Relaxed surfaces of CuRhZnO3 (R3m)

Miller indices refer to the conventional cell with roughly a = 3.1 Å, c = 25.0 Å. A slab's termination, or an adsorbate's site, needn't be the most stable one. Unless it was free, the lattice is the bulk crystal's, which may come from another functional.

A (10-11) slab (5 Cu, 15 O, 5 Rh and 5 Zn atoms), relaxed in r2SCAN with the first 10 atoms held:
30
Lattice="3.1451 0 0 -1.5726 8.3006 0 0 0 26.7608" pbc="T T F"
Zn 1.573 6.194 11.255
O 1.573 4.254 11.469
O 0 2.411 12.585
Cu 0 0.603 12.784
O 1.573 7.072 12.985
Rh 1.573 3.475 13.381
Zn 0 6.492 13.963
O 0 4.552 14.176
O 1.573 2.709 15.292
Cu 1.573 0.901 15.491
O 0 1.831 7.352
Cu 0 0.059 7.619
O 1.573 6.569 7.593
Rh 1.573 2.832 8.045
Zn 0 5.914 8.396
O 0 3.97 8.792
O 1.573 2.114 9.915
Cu 1.573 0.272 10.003
O 0 6.752 10.287
Rh 0 3.189 10.677
O 0 7.361 15.734
Rh 0 3.756 16.08
Zn 1.573 6.773 16.67
O 1.573 4.822 16.905
O 0 2.898 17.936
Cu 0 1.095 18.118
O 1.573 7.583 18.545
Rh 1.573 3.931 18.8
Zn 0 6.675 19.164
O 0 4.901 19.642

A (11-20) slab (7 Cu, 21 O, 7 Rh and 7 Zn atoms), relaxed in r2SCAN:
42
Lattice="5.4475 0 0 1.8158 8.2508 0 0 0 23.7754" pbc="T T F"
O 1.807 6.467 7.04
O 3.619 3.698 7.232
O 5.552 1.772 7.347
Rh 1.839 2.714 7.326
Zn 3.373 5.521 7.311
Cu 1.914 8.243 7.362
Zn 6.324 5.825 8.587
Cu 2.661 0.005 8.734
O 0.924 3.798 8.739
O 4.483 6.41 8.652
O 2.804 1.822 8.829
Rh 4.586 2.799 8.757
Cu 0.025 0.009 10.29
Rh 1.847 2.838 10.344
O 3.651 3.834 10.332
Zn 3.607 5.781 10.298
O 1.76 6.408 10.262
O 5.5 1.836 10.351
Cu 2.704 0.042 11.888
O 2.753 1.865 11.888
Rh 4.573 2.834 11.888
O 0.926 3.827 11.888
Zn 6.342 5.793 11.888
O 4.507 6.453 11.888
O 5.5 1.836 13.425
Rh 1.847 2.838 13.431
O 3.651 3.834 13.444
Cu 0.025 0.009 13.485
Zn 3.607 5.781 13.477
O 1.76 6.408 13.514
O 2.804 1.822 14.947
Cu 2.661 0.005 15.042
Rh 4.586 2.799 15.019
O 0.924 3.798 15.036
O 4.483 6.41 15.123
Zn 6.324 5.825 15.188
O 5.552 1.772 16.428
Rh 1.839 2.714 16.45
Cu 1.914 8.243 16.414
O 3.619 3.698 16.544
Zn 3.373 5.521 16.465
O 1.807 6.467 16.735

A (0001) slab (4 Cu, 12 O, 4 Rh and 4 Zn atoms), relaxed in r2SCAN with the first 10 atoms held:
24
Lattice="3.1451 0 0 0 5.4475 0 0 0 28.8905" pbc="T T F"
O 1.573 0.908 11.515
O 0 3.632 11.515
Rh 0 0 12.486
Rh 1.573 2.724 12.486
O 0 1.816 13.47
O 1.573 4.54 13.47
Zn 0 1.816 15.421
Zn 1.573 4.54 15.421
O 0 0 16.104
O 1.573 2.724 16.104
Zn 1.573 2.739 6.916
Zn 0 5.392 7.562
O 1.573 0.977 7.817
O 0 3.524 7.839
Cu 1.573 1.031 9.693
Cu 0 3.505 9.692
Cu 1.573 2.723 17.953
Cu 0 5.446 17.953
O 1.573 2.718 19.767
O 0 5.441 19.767
Rh 0 1.811 20.751
Rh 1.573 4.534 20.751
O 1.573 0.904 21.616
O 0 3.628 21.616

A (01-12) slab (5 Cu, 15 O, 5 Rh and 5 Zn atoms), relaxed in r2SCAN with the first 12 atoms held:
30
Lattice="3.1451 0 0 0 8.4483 0 0 0 27.9609" pbc="T T F"
Rh 0 0.78 11.712
O 0 4.314 12.49
O 1.573 1.546 12.811
Cu 0 6.113 12.886
Zn 1.573 3.451 13.23
O 0 7.89 13.277
Rh 1.573 0.194 14.373
O 1.573 3.728 15.15
O 0 0.96 15.471
Cu 1.573 5.528 15.546
Zn 0 2.866 15.89
O 1.573 7.305 15.937
O 0 5.653 6.971
Cu 0 7.377 7.577
Zn 1.573 5.233 7.835
O 0 0.652 8.051
Rh 1.573 1.314 9.077
O 1.573 4.894 9.761
O 0 2.132 10.184
Cu 1.573 6.704 10.19
Zn 0 4.037 10.534
O 1.573 0.032 10.634
Rh 0 8.05 17.043
O 0 3.108 17.889
O 1.573 0.328 18.11
Cu 0 4.936 18.058
Zn 1.573 2.136 18.308
O 0 6.679 18.475
Rh 1.573 6.588 19.835
O 0 6.387 20.823

A (01-12) slab (5 Cu, 15 O, 5 Rh and 5 Zn atoms), relaxed in r2SCAN with the first 12 atoms held:
30
Lattice="3.1451 0 0 0 8.4483 0 0 0 27.9609" pbc="T T F"
Rh 0 0.78 11.712
O 0 4.314 12.49
O 1.573 1.546 12.811
Cu 0 6.113 12.886
Zn 1.573 3.451 13.23
O 0 7.89 13.277
Rh 1.573 0.194 14.373
O 1.573 3.728 15.15
O 0 0.96 15.471
Cu 1.573 5.528 15.546
Zn 0 2.866 15.89
O 1.573 7.305 15.937
O 0 5.652 6.971
Cu 0 7.375 7.578
Zn 1.573 5.232 7.836
O 0 0.651 8.051
Rh 1.573 1.314 9.077
O 1.573 4.894 9.762
O 0 2.131 10.183
Cu 1.573 6.705 10.189
Zn 0 4.037 10.534
O 1.573 0.032 10.634
Rh 0 8.062 17.043
O 0 3.136 17.875
Cu 0 4.973 18.041
O 1.573 0.367 18.077
Zn 1.573 2.171 18.309
O 0 6.719 18.491
Rh 1.573 6.385 19.77
O 0 6.096 20.788
